Relaxed structures from a DFT study of acetylacetone (enol) adsorbed on α-quartz SiO2(0001) with 9.7 geminal silanols per nm²

They can include metastable forms and reference structures, such as a clean host or a free molecule. Learned potentials proposed many of the starting structures, and made any amorphous part.

A slab (C5H36O86Si35), relaxed in r2SCAN+rVV10 with the first 56 atoms held:
162
Lattice="12.8783 0 0 -6.4392 11.153 0 0 0 30" pbc="T T F"
O 4.898 0.035 5
H 0.004 0.703 5.009
O 0.299 1.628 5
H 8.283 2.296 5.009
O 8.578 3.221 5
H 3.683 3.89 5.009
O 3.978 4.815 5
H -0.916 5.483 5.009
O -0.621 6.408 5
H 7.363 7.076 5.009
O 7.658 8.001 5
H 2.764 8.669 5.009
O 3.058 9.595 5
H -1.836 10.263 5.009
H 6.634 0.006 5.192
H 2.035 1.599 5.192
H 10.314 3.192 5.192
H 5.714 4.786 5.192
H 1.115 6.379 5.192
H -3.485 7.972 5.192
H 4.794 9.565 5.192
O 7.541 0.274 5.441
O 2.942 1.867 5.441
O -1.658 3.46 5.441
O 6.621 5.053 5.441
O 2.022 6.647 5.441
O -2.578 8.24 5.441
O 5.701 9.833 5.441
Si 4.106 0.968 6.098
Si -0.493 2.562 6.098
Si 7.786 4.155 6.098
Si 3.187 5.748 6.098
Si -1.413 7.341 6.098
Si 6.866 8.935 6.098
Si 2.267 10.528 6.098
O 9.677 0.513 6.697
O 5.077 2.107 6.697
O 0.478 3.7 6.697
O 8.757 5.293 6.697
O 4.157 6.887 6.697
O -0.442 8.48 6.697
O -5.042 10.073 6.697
O -0.869 1.538 7.291
O 7.41 3.131 7.291
O 2.81 4.724 7.291
O -1.789 6.317 7.291
O 6.49 7.911 7.291
O 1.891 9.504 7.291
O -2.709 11.097 7.291
Si 10.744 0.739 7.89
Si 6.144 2.333 7.89
Si 1.545 3.926 7.89
Si -3.054 5.519 7.89
Si 5.224 7.113 7.89
Si 0.625 8.706 7.89
Si -3.974 10.299 7.89
O 6.611 0.914 8.489
O 2.025 2.512 8.494
O 10.326 4.097 8.457
O 5.689 5.693 8.493
O 1.101 7.295 8.503
O -3.508 8.875 8.484
O 4.773 10.47 8.481
O 10.055 1.568 9.088
O 5.465 3.166 9.097
O 0.863 4.766 9.09
O 9.146 6.345 9.098
O 4.541 7.945 9.094
O -0.062 9.551 9.092
O -4.641 11.141 9.098
Si 1.759 1.481 9.711
Si 10.017 3.07 9.663
Si 5.41 4.659 9.704
Si 0.827 6.253 9.71
Si -3.779 7.842 9.695
Si 4.499 9.439 9.693
Si -0.097 11.043 9.709
O 8.548 3.314 10.277
O 4.913 0.126 10.424
O 0.298 1.691 10.373
O 3.956 4.853 10.377
O -0.631 6.463 10.376
O 7.638 8.035 10.357
O 3.05 9.641 10.375
O 7.498 0.124 10.817
O 2.894 1.722 10.839
O -1.751 3.284 10.815
O 6.542 4.895 10.837
O 1.963 6.475 10.841
O -2.64 8.082 10.818
O 5.644 9.68 10.808
Si 7.871 4.21 11.436
Si 4.186 1.055 11.539
Si -0.435 2.628 11.468
Si 3.25 5.768 11.51
Si -1.343 7.399 11.486
Si 6.941 8.988 11.462
Si 2.347 10.584 11.485
O 8.935 5.309 11.949
O -4.853 10.075 11.946
O 9.861 0.52 11.991
O 0.589 3.769 11.956
O 4.33 6.849 12.029
O -0.274 8.493 11.996
O 5.23 2.151 12.097
O 7.499 3.309 12.716
O 3.709 0.196 12.824
O -0.861 1.793 12.789
O 2.786 4.921 12.806
O -1.799 6.568 12.796
O 6.485 8.174 12.782
O 1.891 9.757 12.797
Si 10.774 0.882 13.278
Si 6.242 2.49 13.323
Si 1.497 4.06 13.271
Si -3.054 5.658 13.259
Si 5.259 7.248 13.293
Si 0.641 8.851 13.285
Si -3.97 10.413 13.266
O 6.934 1.208 14.03
O 2.087 2.763 14.004
O -2.317 4.409 13.978
O 6.034 6.043 14.037
O 1.379 7.605 14.005
O -3.228 9.154 13.959
O 5.08 10.78 13.987
H 1.674 1.888 14.112
H -3.638 8.284 14.135
H 6.521 0.33 14.165
H 10.155 3.538 14.16
H 5.704 5.127 14.21
H 7.927 6.355 14.24
H 0.973 6.725 14.157
H 4.672 9.906 14.157
H -5.91 11.044 14.198
O 1.483 0.089 14.275
H 8.899 1.559 14.295
O 9.853 1.762 14.304
H -0.355 4.831 14.254
O 0.601 5.016 14.265
O 8.886 6.542 14.266
H 3.375 7.97 14.268
O 4.33 8.157 14.295
H -1.23 9.563 14.305
O -0.276 9.757 14.294
O 5.528 3.487 14.385
H 5.043 3.08 15.158
H 3.338 4.582 15.981
O 4.315 2.248 16.299
H 4.219 0.708 16.417
H -4.977 9.694 16.634
O -2.736 11.018 16.645
C 3.179 2.598 16.74
C 2.847 4.054 16.799
H 1.775 4.231 16.759
C 2.547 0.285 17.104
C 2.256 1.629 17.199
C -4.829 10.356 17.489
H 1.288 1.937 17.565
H 3.234 4.462 17.738
H -5.788 10.753 17.815
H -4.389 9.756 18.289

A slab (C5H36O86Si35), relaxed in r2SCAN+rVV10 with the first 56 atoms held:
162
Lattice="12.8783 0 0 -6.4392 11.153 0 0 0 30" pbc="T T F"
O 4.898 0.035 5
H 0.004 0.703 5.009
O 0.299 1.628 5
H 8.283 2.296 5.009
O 8.578 3.221 5
H 3.683 3.89 5.009
O 3.978 4.815 5
H -0.916 5.483 5.009
O -0.621 6.408 5
H 7.363 7.076 5.009
O 7.658 8.001 5
H 2.764 8.669 5.009
O 3.058 9.595 5
H -1.836 10.263 5.009
H 6.634 0.006 5.192
H 2.035 1.599 5.192
H 10.314 3.192 5.192
H 5.714 4.786 5.192
H 1.115 6.379 5.192
H -3.485 7.972 5.192
H 4.794 9.565 5.192
O 7.541 0.274 5.441
O 2.942 1.867 5.441
O -1.658 3.46 5.441
O 6.621 5.053 5.441
O 2.022 6.647 5.441
O -2.578 8.24 5.441
O 5.701 9.833 5.441
Si 4.106 0.968 6.098
Si -0.493 2.562 6.098
Si 7.786 4.155 6.098
Si 3.187 5.748 6.098
Si -1.413 7.341 6.098
Si 6.866 8.935 6.098
Si 2.267 10.528 6.098
O 9.677 0.513 6.697
O 5.077 2.107 6.697
O 0.478 3.7 6.697
O 8.757 5.293 6.697
O 4.157 6.887 6.697
O -0.442 8.48 6.697
O -5.042 10.073 6.697
O -0.869 1.538 7.291
O 7.41 3.131 7.291
O 2.81 4.724 7.291
O -1.789 6.317 7.291
O 6.49 7.911 7.291
O 1.891 9.504 7.291
O -2.709 11.097 7.291
Si 10.744 0.739 7.89
Si 6.144 2.333 7.89
Si 1.545 3.926 7.89
Si -3.054 5.519 7.89
Si 5.224 7.113 7.89
Si 0.625 8.706 7.89
Si -3.974 10.299 7.89
O 6.611 0.914 8.489
O 2.025 2.512 8.495
O 10.326 4.097 8.457
O 5.689 5.693 8.493
O 1.101 7.295 8.503
O -3.508 8.875 8.484
O 4.773 10.47 8.48
O 10.055 1.568 9.088
O 5.464 3.166 9.097
O 0.863 4.766 9.09
O 9.146 6.345 9.098
O 4.541 7.945 9.094
O -0.062 9.551 9.092
O -4.641 11.141 9.098
Si 1.759 1.481 9.711
Si 10.017 3.07 9.664
Si 5.411 4.659 9.704
Si 0.827 6.253 9.71
Si -3.779 7.842 9.695
Si 4.499 9.439 9.693
Si -0.097 11.042 9.709
O 8.548 3.313 10.277
O 4.913 0.126 10.424
O 0.298 1.691 10.373
O 3.956 4.853 10.377
O -0.631 6.463 10.377
O 7.637 8.035 10.357
O 3.049 9.641 10.375
O 7.498 0.124 10.817
O 2.894 1.722 10.84
O -1.75 3.285 10.815
O 6.543 4.895 10.836
O 1.963 6.474 10.841
O -2.641 8.081 10.818
O 5.643 9.679 10.808
Si 7.871 4.21 11.435
Si 4.186 1.054 11.539
Si -0.435 2.628 11.469
Si 3.25 5.768 11.51
Si -1.343 7.399 11.486
Si 6.94 8.988 11.461
Si 2.346 10.584 11.484
O 8.935 5.308 11.949
O -4.853 10.076 11.944
O 9.861 0.52 11.99
O 0.59 3.768 11.958
O 4.33 6.848 12.029
O -0.275 8.493 11.997
O 5.23 2.15 12.097
O 7.499 3.309 12.716
O 3.709 0.195 12.823
O -0.862 1.793 12.789
O 2.787 4.921 12.806
O -1.799 6.568 12.796
O 6.485 8.175 12.782
O 1.891 9.757 12.797
Si 10.774 0.881 13.278
Si 6.241 2.491 13.323
Si 1.498 4.06 13.272
Si -3.054 5.657 13.259
Si 5.259 7.248 13.293
Si 0.641 8.851 13.285
Si -3.971 10.412 13.265
O 6.933 1.208 14.031
O 2.088 2.763 14.006
O -2.317 4.408 13.978
O 6.035 6.043 14.036
O 1.378 7.605 14.005
O -3.231 9.152 13.959
O 5.079 10.78 13.986
H 1.675 1.887 14.111
H -3.641 8.281 14.132
H 6.521 0.331 14.165
H 10.155 3.538 14.16
H 5.704 5.128 14.21
H 7.926 6.354 14.239
H 0.973 6.725 14.157
H 4.672 9.906 14.157
H -5.91 11.044 14.199
O 1.483 0.089 14.275
H 8.899 1.559 14.296
O 9.852 1.762 14.304
H -0.354 4.83 14.256
O 0.602 5.016 14.266
O 8.886 6.541 14.265
H 3.375 7.97 14.268
O 4.331 8.157 14.295
H -1.229 9.564 14.309
O -0.275 9.758 14.295
O 5.527 3.488 14.384
H 5.045 3.081 15.158
H 3.325 4.566 16.001
O 4.327 2.242 16.3
H 4.25 0.701 16.406
H -4.911 9.646 16.61
O -2.694 11.002 16.627
C 3.187 2.575 16.744
C 2.838 4.026 16.813
H 1.763 4.19 16.771
C 2.584 0.251 17.09
C 2.276 1.59 17.196
C -4.778 10.308 17.468
H 1.305 1.884 17.565
H 3.215 4.431 17.757
H -5.743 10.689 17.79
H -4.333 9.712 18.268

A slab (C5H36O86Si35), relaxed in r2SCAN+rVV10 with the first 56 atoms held:
162
Lattice="12.8783 0 0 -6.4392 11.153 0 0 0 30" pbc="T T F"
O 4.898 0.035 5
H 0.004 0.703 5.009
O 0.299 1.628 5
H 8.283 2.296 5.009
O 8.578 3.221 5
H 3.683 3.89 5.009
O 3.978 4.815 5
H -0.916 5.483 5.009
O -0.621 6.408 5
H 7.363 7.076 5.009
O 7.658 8.001 5
H 2.764 8.669 5.009
O 3.058 9.595 5
H -1.836 10.263 5.009
H 6.634 0.006 5.192
H 2.035 1.599 5.192
H 10.314 3.192 5.192
H 5.714 4.786 5.192
H 1.115 6.379 5.192
H -3.485 7.972 5.192
H 4.794 9.565 5.192
O 7.541 0.274 5.441
O 2.942 1.867 5.441
O -1.658 3.46 5.441
O 6.621 5.053 5.441
O 2.022 6.647 5.441
O -2.578 8.24 5.441
O 5.701 9.833 5.441
Si 4.106 0.968 6.098
Si -0.493 2.562 6.098
Si 7.786 4.155 6.098
Si 3.187 5.748 6.098
Si -1.413 7.341 6.098
Si 6.866 8.935 6.098
Si 2.267 10.528 6.098
O 9.677 0.513 6.697
O 5.077 2.107 6.697
O 0.478 3.7 6.697
O 8.757 5.293 6.697
O 4.157 6.887 6.697
O -0.442 8.48 6.697
O -5.042 10.073 6.697
O -0.869 1.538 7.291
O 7.41 3.131 7.291
O 2.81 4.724 7.291
O -1.789 6.317 7.291
O 6.49 7.911 7.291
O 1.891 9.504 7.291
O -2.709 11.097 7.291
Si 10.744 0.739 7.89
Si 6.144 2.333 7.89
Si 1.545 3.926 7.89
Si -3.054 5.519 7.89
Si 5.224 7.113 7.89
Si 0.625 8.706 7.89
Si -3.974 10.299 7.89
O 6.611 0.914 8.489
O 2.025 2.513 8.495
O 10.328 4.097 8.456
O 5.689 5.693 8.493
O 1.101 7.295 8.504
O -3.508 8.875 8.484
O 4.772 10.469 8.478
O 10.057 1.568 9.089
O 5.465 3.166 9.097
O 0.863 4.767 9.09
O 9.147 6.344 9.099
O 4.541 7.945 9.094
O -0.062 9.551 9.092
O -4.641 11.141 9.098
Si 1.76 1.481 9.712
Si 10.021 3.071 9.663
Si 5.412 4.659 9.704
Si 0.829 6.254 9.711
Si -3.779 7.841 9.696
Si 4.499 9.44 9.691
Si -0.096 11.043 9.709
O 8.551 3.316 10.273
O 4.913 0.125 10.423
O 0.299 1.691 10.375
O 3.957 4.853 10.379
O -0.628 6.465 10.38
O 7.638 8.035 10.357
O 3.05 9.642 10.375
O 7.498 0.125 10.817
O 2.894 1.721 10.84
O -1.747 3.287 10.814
O 6.544 4.895 10.836
O 1.966 6.476 10.841
O -2.64 8.082 10.818
O 5.645 9.682 10.804
Si 7.874 4.21 11.433
Si 4.188 1.054 11.539
Si -0.433 2.63 11.47
Si 3.252 5.769 11.511
Si -1.343 7.401 11.488
Si 6.941 8.992 11.459
Si 2.347 10.586 11.484
O 8.936 5.309 11.948
O -4.851 10.079 11.94
O 9.86 0.523 11.991
O 0.593 3.767 11.961
O 4.333 6.849 12.03
O -0.277 8.497 12
O 5.231 2.149 12.096
O 7.504 3.304 12.71
O 3.711 0.194 12.824
O -0.863 1.796 12.79
O 2.788 4.924 12.808
O -1.8 6.57 12.797
O 6.484 8.183 12.782
O 1.892 9.76 12.797
Si 10.772 0.884 13.279
Si 6.241 2.496 13.321
Si 1.499 4.063 13.276
Si -3.055 5.66 13.259
Si 5.261 7.254 13.294
Si 0.641 8.856 13.287
Si -3.972 10.415 13.263
O 6.924 1.219 14.046
O 2.087 2.77 14.019
O -2.319 4.412 13.982
O 6.04 6.054 14.039
O 1.377 7.609 14.007
O -3.243 9.155 13.965
O 5.077 10.784 13.988
H 1.679 1.89 14.113
H -3.649 8.278 14.123
H 6.518 0.337 14.169
H 10.153 3.541 14.162
H 5.713 5.134 14.204
H 7.923 6.358 14.236
H 0.972 6.728 14.157
H 4.67 9.91 14.159
H -5.909 11.05 14.201
O 1.483 0.099 14.269
H 8.898 1.564 14.298
O 9.851 1.765 14.304
H -0.353 4.836 14.257
O 0.602 5.023 14.265
O 8.882 6.545 14.262
H 3.374 7.974 14.267
O 4.329 8.162 14.294
H -1.222 9.573 14.327
O -0.269 9.767 14.298
O 5.529 3.509 14.369
H 5.057 3.115 15.156
H 3.291 4.57 16.065
O 4.372 2.281 16.312
H 4.353 0.742 16.37
H -4.704 9.566 16.532
O -2.558 11.017 16.564
C 3.22 2.56 16.762
H 1.734 4.119 16.803
C 2.814 3.995 16.858
C 2.709 0.207 17.049
C 2.35 1.53 17.195
C -4.603 10.216 17.403
H 1.37 1.776 17.575
H -5.585 10.545 17.733
H 3.161 4.393 17.816
H -4.13 9.625 18.191

A slab (C5H36O86Si35), relaxed in r2SCAN+rVV10 with the first 56 atoms held:
162
Lattice="12.8783 0 0 -6.4392 11.153 0 0 0 30" pbc="T T F"
O 4.898 0.035 5
H 0.004 0.703 5.009
O 0.299 1.628 5
H 8.283 2.296 5.009
O 8.578 3.221 5
H 3.683 3.89 5.009
O 3.978 4.815 5
H -0.916 5.483 5.009
O -0.621 6.408 5
H 7.363 7.076 5.009
O 7.658 8.001 5
H 2.764 8.669 5.009
O 3.058 9.595 5
H -1.836 10.263 5.009
H 6.634 0.006 5.192
H 2.035 1.599 5.192
H 10.314 3.192 5.192
H 5.714 4.786 5.192
H 1.115 6.379 5.192
H -3.485 7.972 5.192
H 4.794 9.565 5.192
O 7.541 0.274 5.441
O 2.942 1.867 5.441
O -1.658 3.46 5.441
O 6.621 5.053 5.441
O 2.022 6.647 5.441
O -2.578 8.24 5.441
O 5.701 9.833 5.441
Si 4.106 0.968 6.098
Si -0.493 2.562 6.098
Si 7.786 4.155 6.098
Si 3.187 5.748 6.098
Si -1.413 7.341 6.098
Si 6.866 8.935 6.098
Si 2.267 10.528 6.098
O 9.677 0.513 6.697
O 5.077 2.107 6.697
O 0.478 3.7 6.697
O 8.757 5.293 6.697
O 4.157 6.887 6.697
O -0.442 8.48 6.697
O -5.042 10.073 6.697
O -0.869 1.538 7.291
O 7.41 3.131 7.291
O 2.81 4.724 7.291
O -1.789 6.317 7.291
O 6.49 7.911 7.291
O 1.891 9.504 7.291
O -2.709 11.097 7.291
Si 10.744 0.739 7.89
Si 6.144 2.333 7.89
Si 1.545 3.926 7.89
Si -3.054 5.519 7.89
Si 5.224 7.113 7.89
Si 0.625 8.706 7.89
Si -3.974 10.299 7.89
O 6.611 0.914 8.489
O 2.025 2.512 8.495
O 10.326 4.097 8.458
O 5.689 5.693 8.493
O 1.101 7.295 8.504
O -3.508 8.876 8.484
O 4.773 10.469 8.479
O 10.056 1.568 9.088
O 5.464 3.166 9.097
O 0.863 4.766 9.09
O 9.146 6.344 9.098
O 4.54 7.945 9.094
O -0.062 9.551 9.092
O -4.641 11.141 9.098
Si 1.759 1.481 9.711
Si 10.018 3.07 9.664
Si 5.411 4.659 9.704
Si 0.827 6.254 9.71
Si -3.78 7.841 9.695
Si 4.497 9.439 9.691
Si -0.097 11.043 9.709
O 8.548 3.313 10.277
O 4.912 0.126 10.422
O 0.297 1.691 10.373
O 3.956 4.853 10.377
O -0.63 6.464 10.378
O 7.636 8.035 10.355
O 3.048 9.641 10.374
O 7.497 0.124 10.817
O 2.893 1.721 10.84
O -1.75 3.285 10.815
O 6.543 4.895 10.836
O 1.963 6.474 10.842
O -2.642 8.081 10.819
O 5.642 9.68 10.806
Si 7.871 4.209 11.435
Si 4.186 1.053 11.539
Si -0.435 2.628 11.469
Si 3.25 5.767 11.511
Si -1.344 7.4 11.487
Si 6.939 8.989 11.46
Si 2.346 10.585 11.484
O 8.935 5.307 11.949
O -4.854 10.077 11.94
O 9.86 0.52 11.99
O 0.591 3.766 11.96
O 4.33 6.848 12.03
O -0.277 8.495 11.999
O 5.229 2.148 12.097
O 7.498 3.308 12.715
O 3.709 0.192 12.822
O -0.863 1.792 12.79
O 2.788 4.92 12.807
O -1.8 6.567 12.796
O 6.485 8.177 12.781
O 1.891 9.757 12.796
Si 10.773 0.881 13.278
Si 6.24 2.492 13.323
Si 1.499 4.059 13.274
Si -3.055 5.656 13.259
Si 5.26 7.25 13.293
Si 0.641 8.852 13.286
Si -3.972 10.41 13.261
O 6.929 1.212 14.037
O 2.087 2.764 14.013
O -2.318 4.407 13.979
O 6.037 6.046 14.036
O 1.378 7.606 14.005
O -3.237 9.149 13.956
O 5.078 10.78 13.987
H 1.677 1.885 14.111
H -3.646 8.275 14.122
H 6.52 0.332 14.167
H 10.155 3.537 14.161
H 5.706 5.13 14.209
H 7.924 6.352 14.237
H 0.973 6.725 14.157
H 4.671 9.906 14.157
H -5.909 11.043 14.201
O 1.484 0.09 14.271
H 8.898 1.56 14.296
O 9.852 1.761 14.304
H -0.352 4.831 14.258
O 0.603 5.018 14.267
O 8.884 6.54 14.264
H 3.375 7.97 14.268
O 4.33 8.157 14.295
H -1.224 9.567 14.322
O -0.271 9.761 14.297
O 5.524 3.494 14.38
H 5.045 3.09 15.156
H 3.279 4.534 16.069
O 4.347 2.235 16.301
H 4.321 0.694 16.37
H -4.755 9.537 16.548
O -2.594 10.972 16.572
C 3.2 2.52 16.76
H 1.722 4.086 16.81
C 2.802 3.957 16.862
C 2.676 0.171 17.057
C 2.326 1.497 17.198
C -4.644 10.188 17.417
H 1.349 1.749 17.581
H -5.622 10.528 17.748
H 3.153 4.35 17.82
H -4.175 9.595 18.205

A slab (C5H36O86Si35), relaxed in r2SCAN+rVV10 with the first 56 atoms held:
162
Lattice="12.8783 0 0 -6.4392 11.153 0 0 0 30" pbc="T T F"
O 4.898 0.035 5
H 0.004 0.703 5.009
O 0.299 1.628 5
H 8.283 2.296 5.009
O 8.578 3.221 5
H 3.683 3.89 5.009
O 3.978 4.815 5
H -0.916 5.483 5.009
O -0.621 6.408 5
H 7.363 7.076 5.009
O 7.658 8.001 5
H 2.764 8.669 5.009
O 3.058 9.595 5
H -1.836 10.263 5.009
H 6.634 0.006 5.192
H 2.035 1.599 5.192
H 10.314 3.192 5.192
H 5.714 4.786 5.192
H 1.115 6.379 5.192
H -3.485 7.972 5.192
H 4.794 9.565 5.192
O 7.541 0.274 5.441
O 2.942 1.867 5.441
O -1.658 3.46 5.441
O 6.621 5.053 5.441
O 2.022 6.647 5.441
O -2.578 8.24 5.441
O 5.701 9.833 5.441
Si 4.106 0.968 6.098
Si -0.493 2.562 6.098
Si 7.786 4.155 6.098
Si 3.187 5.748 6.098
Si -1.413 7.341 6.098
Si 6.866 8.935 6.098
Si 2.267 10.528 6.098
O 9.677 0.513 6.697
O 5.077 2.107 6.697
O 0.478 3.7 6.697
O 8.757 5.293 6.697
O 4.157 6.887 6.697
O -0.442 8.48 6.697
O -5.042 10.073 6.697
O -0.869 1.538 7.291
O 7.41 3.131 7.291
O 2.81 4.724 7.291
O -1.789 6.317 7.291
O 6.49 7.911 7.291
O 1.891 9.504 7.291
O -2.709 11.097 7.291
Si 10.744 0.739 7.89
Si 6.144 2.333 7.89
Si 1.545 3.926 7.89
Si -3.054 5.519 7.89
Si 5.224 7.113 7.89
Si 0.625 8.706 7.89
Si -3.974 10.299 7.89
O 6.621 0.914 8.484
O 2.016 2.507 8.486
O 10.298 4.099 8.484
O 5.695 5.692 8.483
O 1.097 7.285 8.482
O -3.502 8.88 8.489
O 4.778 10.473 8.487
O 10.065 1.573 9.095
O 5.466 3.167 9.096
O 0.866 4.763 9.095
O 9.146 6.353 9.095
O 4.547 7.947 9.096
O -0.052 9.54 9.096
O -4.656 11.135 9.093
Si 1.745 1.475 9.699
Si 10.026 3.068 9.697
Si 5.427 4.662 9.698
Si 0.828 6.258 9.699
Si -3.774 7.846 9.701
Si 4.51 9.441 9.701
Si -0.092 11.036 9.698
O 4.894 0.096 10.366
O 0.293 1.685 10.376
O 8.572 3.275 10.37
O 3.976 4.869 10.377
O -0.617 6.476 10.386
O 7.65 8.048 10.373
O 3.057 9.648 10.376
O 7.488 0.114 10.82
O 2.887 1.712 10.818
O -1.712 3.306 10.819
O 6.571 4.903 10.815
O 1.976 6.499 10.812
O -2.634 8.08 10.823
O 5.652 9.676 10.821
Si 4.185 1.028 11.482
Si -0.414 2.626 11.485
Si 7.869 4.219 11.479
Si 3.27 5.816 11.481
Si -1.335 7.409 11.496
Si 6.953 8.996 11.485
Si 2.347 10.586 11.486
O 9.854 0.531 11.989
O 5.251 2.131 11.983
O 0.652 3.727 11.988
O 8.943 5.308 11.986
O 4.342 6.909 11.985
O -0.282 8.515 12.014
O -4.848 10.084 11.981
O 3.748 0.189 12.788
O -0.864 1.797 12.798
O 7.416 3.393 12.793
O 2.813 4.997 12.797
O -1.778 6.566 12.803
O 6.502 8.168 12.801
O 1.901 9.752 12.798
Si 10.767 0.887 13.281
Si 6.17 2.478 13.271
Si 1.579 4.068 13.275
Si -3.026 5.656 13.283
Si 5.252 7.262 13.28
Si 0.643 8.864 13.297
Si -3.935 10.433 13.282
O 2.346 2.813 13.946
O 6.924 1.226 13.964
O -2.279 4.404 13.987
O 5.987 6.008 13.993
O 1.377 7.602 14.001
O -3.195 9.172 13.97
O 5.067 10.79 13.991
H 6.504 0.367 14.179
H 1.918 1.975 14.206
H 10.188 3.536 14.175
H 5.577 5.138 14.171
H 0.965 6.735 14.181
H -3.618 8.319 14.183
H 4.658 9.922 14.178
O 1.562 0.16 14.284
H 8.881 1.589 14.255
O 9.836 1.779 14.291
H 4.308 3.155 14.315
O 5.259 3.368 14.3
H -0.303 4.744 14.278
O 0.653 4.93 14.317
H 7.967 6.349 14.275
O 8.923 6.533 14.303
H 3.37 7.961 14.272
O 4.324 8.153 14.292
O -0.236 9.777 14.329
H -5.833 11.129 14.259
H -1.194 9.617 14.38
O 4.003 0.591 16.127
H 2.473 1.043 16.295
O 1.792 1.702 16.649
H 6.441 0.434 16.69
H 6.561 2.21 16.663
C 4.57 1.457 16.83
H 1.181 4.266 16.964
C 6.042 1.356 17.105
C 2.484 2.636 17.273
C 3.846 2.556 17.397
C 1.658 3.749 17.802
H 4.376 3.323 17.943
H 6.224 1.39 18.182
H 0.859 3.352 18.431
H 2.256 4.458 18.369
